Relaxed crystal structures

AgBr (Fm-3m), relaxed in optB86b-vdW:
{"group": "Fm-3m", "cell": {"a": 5.751}, "sites": [["Ag", "4a", 0, 0, 0], ["Br", "4b", 0.5, 0.5, 0.5]]}

K3AgBr4 (Pm-3m), relaxed in optB86b-vdW:
{"group": "Pm-3m", "cell": {"a": 6.338}, "sites": [["Ag", "1a", 0, 0, 0], ["K", "3c", 0, 0.5, 0.5], ["Br", "3d", 0.5, 0, 0], ["Br", "1b", 0.5, 0.5, 0.5]]}

KAgBr2 (R-3m), relaxed in optB86b-vdW:
{"group": "R-3m", "cell": {"a": 4.357, "c": 20.882}, "sites": [["Ag", "3a", 0, 0, 0], ["K", "3b", 0, 0, 0.5], ["Br", "6c", 0, 0, 0.2622]]}

Na3AgBr4 (Pm-3m), relaxed in optB86b-vdW:
{"group": "Pm-3m", "cell": {"a": 5.879}, "sites": [["Ag", "1a", 0, 0, 0], ["Na", "3c", 0, 0.5, 0.5], ["Br", "3d", 0.5, 0, 0], ["Br", "1b", 0.5, 0.5, 0.5]]}

Na2TlAgBr4 (P4/mmm), relaxed in optB86b-vdW:
{"group": "P4/mmm", "cell": {"a": 6.127, "c": 6.131}, "sites": [["Ag", "1a", 0, 0, 0], ["Tl", "1c", 0.5, 0.5, 0], ["Na", "2e", 0, 0.5, 0.5], ["Br", "2f", 0, 0.5, 0], ["Br", "1b", 0, 0, 0.5], ["Br", "1d", 0.5, 0.5, 0.5]]}

AgAuBr4 (I4/mcm), relaxed in optB86b-vdW:
{"group": "I4/mcm", "cell": {"a": 7.102, "c": 12.932}, "sites": [["Ag", "4a", 0, 0, 0.25], ["Au", "4d", 0, 0.5, 0], ["Br", "16l", 0.1788, 0.6788, 0.1329]]}

Cs2TlAgBr6 (Fm-3m), relaxed in optB86b-vdW:
{"group": "Fm-3m", "cell": {"a": 11.101}, "sites": [["Cs", "8c", 0.25, 0.25, 0.25], ["Tl", "4a", 0, 0, 0], ["Ag", "4b", 0.5, 0.5, 0.5], ["Br", "24e", 0.2538, 0, 0]]}
